Relaxed structures: Mg6Ga5N

One point defect at a time was put into Mg6Ga5N: Ga-on-Mg antisite; Ga vacancy (10-fold site); Mg interstitial. The perfect cell has 24 atoms. Its lattice was held, and the atoms relaxed.

A neutral Ga-on-Mg antisite in Mg6Ga5N (R-3c), 24-atom cell, relaxed in r2SCAN:
24
Lattice="-6.5457 0 0 3.2728 -5.6687 0 3.2728 1.8896 11.5949" pbc="T T T"
Ga -0.042 -3.737 0.708
Mg -3.735 -3.924 1.216
Ga -1.239 -1.289 1.168
Mg -4.837 -0.466 1.223
Ga 0.785 -5.166 2.794
Ga -1.558 -3.833 2.923
Ga 0.696 -2.404 2.893
Mg 2.799 -3.637 4.577
Mg -1.561 -1.399 4.563
Mg 1.978 -0.632 4.581
Ga 0.018 -3.779 5.049
N -3.278 -1.89 5.781
Ga -0.013 -0.019 6.514
Mg -1.986 -3.151 6.987
Mg 1.545 -2.378 7.002
Mg -2.83 -0.153 7.003
Ga -0.768 -1.322 8.715
Ga 1.538 -0.002 8.714
Ga -0.752 1.318 8.719
Mg 4.815 -3.292 10.42
Mg 1.295 -2.509 10.371
Mg 3.761 0.148 10.404
Ga 0.073 0.035 11.025
N 0.023 -3.758 11.588

A neutral Ga-on-Mg antisite in Mg6Ga5N (R-3c), 24-atom cell, relaxed in PBEsol:
24
Lattice="-6.522 0 0 3.261 -5.6482 0 3.261 1.8827 11.6569" pbc="T T T"
Ga -0.037 -3.717 0.719
Mg -3.71 -3.904 1.225
Ga -1.259 -1.28 1.178
Mg -4.821 -0.476 1.229
Ga 0.791 -5.173 2.809
Ga -1.554 -3.813 2.935
Ga 0.71 -2.401 2.914
Mg 2.798 -3.632 4.6
Mg -1.551 -1.392 4.596
Mg 1.968 -0.636 4.602
Ga 0.016 -3.776 5.075
N 3.254 -1.887 5.818
Ga -0.014 -0.017 6.552
Mg -1.972 -3.137 7.033
Mg 1.532 -2.38 7.043
Mg -2.83 -0.148 7.045
Ga -0.771 -1.322 8.76
Ga 1.539 0 8.764
Ga -0.755 1.325 8.763
Mg 1.304 -2.492 10.421
Mg 4.797 -3.265 10.473
Mg 3.733 0.153 10.454
Ga 0.064 0.038 11.061
N 0.028 -3.735 11.644

A neutral Ga vacancy (10-fold site) in Mg6Ga5N (R-3c), 24-atom cell, relaxed in r2SCAN:
{"group": "C2", "cell": {"a": 11.337, "b": 6.546, "c": 12.195, "beta": 108.05}, "sites": [["Ga", "2b", 0, 0.0137, 0.5], ["Ga", "4c", 0.0575, 0.7791, 0.1745], ["Ga", "4c", 0.0625, 0.2488, 0.6873], ["Ga", "4c", 0.1142, 0.6306, 0.9986], ["Ga", "4c", 0.1175, 0.367, 0.5005], ["Mg", "4c", 0.0586, 0.2966, 0.1393], ["Mg", "4c", 0.059, 0.6861, 0.6506], ["Mg", "4c", 0.1755, 0.0517, 0.3518], ["Mg", "4c", 0.1795, 0.9411, 0.8597], ["Mg", "4c", 0.2323, 0.5182, 0.3466], ["Mg", "4c", 0.2408, 0.4807, 0.8561], ["N", "4c", 0.2498, 0.7502, 0.7515]]}

A neutral Ga vacancy (10-fold site) in Mg6Ga5N (R-3c), 24-atom cell, relaxed in PBEsol:
{"group": "C2", "cell": {"a": 11.296, "b": 6.522, "c": 12.25, "beta": 107.9}, "sites": [["Ga", "2a", 0, 0.5117, 0], ["Ga", "4c", 0.0572, 0.2794, 0.6744], ["Ga", "4c", 0.0624, 0.748, 0.1872], ["Ga", "4c", 0.1146, 0.1326, 0.4989], ["Ga", "4c", 0.1181, 0.8678, 0.0003], ["Mg", "4c", 0.0571, 0.7927, 0.6372], ["Mg", "4c", 0.0591, 0.187, 0.1513], ["Mg", "4c", 0.1759, 0.5513, 0.852], ["Mg", "4c", 0.1799, 0.443, 0.3605], ["Mg", "4c", 0.2308, 0.0189, 0.8452], ["Mg", "4c", 0.2401, 0.9804, 0.357], ["N", "4c", 0.2494, 0.7499, 0.7475]]}

A neutral Mg interstitial in Mg6Ga5N (R-3c), 24-atom cell, relaxed in r2SCAN:
25
Lattice="-6.5457 0 0 3.2728 -5.6687 0 3.2728 1.8896 11.5949" pbc="T T T"
Ga 0.081 -3.615 0.708
Mg -3.688 -3.8 1.002
Mg -1.129 -1.149 1.033
Mg -4.807 -0.268 1.104
Ga -3.182 -1.787 2.678
Mg 0.886 -4.942 2.936
Ga 0.754 -2.181 2.927
Ga -1.598 -3.767 2.955
Mg 2.835 -3.452 4.821
Mg -1.509 -1.335 4.812
Mg 2.026 -0.495 4.759
Ga 0.009 -3.613 5.126
N 3.285 -1.748 6.05
Ga 0.042 0.149 6.533
Mg -1.944 -3.014 7.139
Mg 1.531 -2.208 7.136
Mg -2.785 0.031 7.093
Ga 2.526 -4.206 8.687
Ga -0.703 -1.168 8.712
Ga 1.562 0.176 8.715
Mg 4.838 -3.144 10.34
Mg 1.39 -2.331 10.33
Mg -2.749 0.281 10.32
Ga 0.035 0.184 10.878
N 0.075 -3.613 11.455

A neutral Mg interstitial in Mg6Ga5N (R-3c), 24-atom cell, relaxed in PBEsol:
25
Lattice="-6.522 0 0 3.261 -5.6482 0 3.261 1.8827 11.6569" pbc="T T T"
Ga 0.079 -3.605 0.726
Mg -3.664 -3.781 0.994
Mg -1.143 -1.14 1.026
Mg -4.79 -0.277 1.098
Ga -3.186 -1.784 2.699
Mg 0.925 -4.918 2.957
Ga -1.601 -3.784 2.975
Ga 0.71 -2.141 2.954
Mg -1.501 -1.323 4.84
Mg 2.015 -0.488 4.789
Mg 2.832 -3.445 4.854
Ga 0.013 -3.602 5.153
N -3.246 -1.738 6.078
Ga 0.041 0.146 6.576
Mg -2.776 0.039 7.137
Mg -1.924 -3.005 7.177
Mg 1.523 -2.209 7.173
Ga 2.516 -4.184 8.735
Ga -0.703 -1.171 8.763
Ga 1.567 0.174 8.76
Mg 4.816 -3.126 10.385
Mg 1.396 -2.322 10.38
Mg -2.743 0.267 10.372
Ga 0.038 0.185 10.933
N 0.074 -3.603 11.504
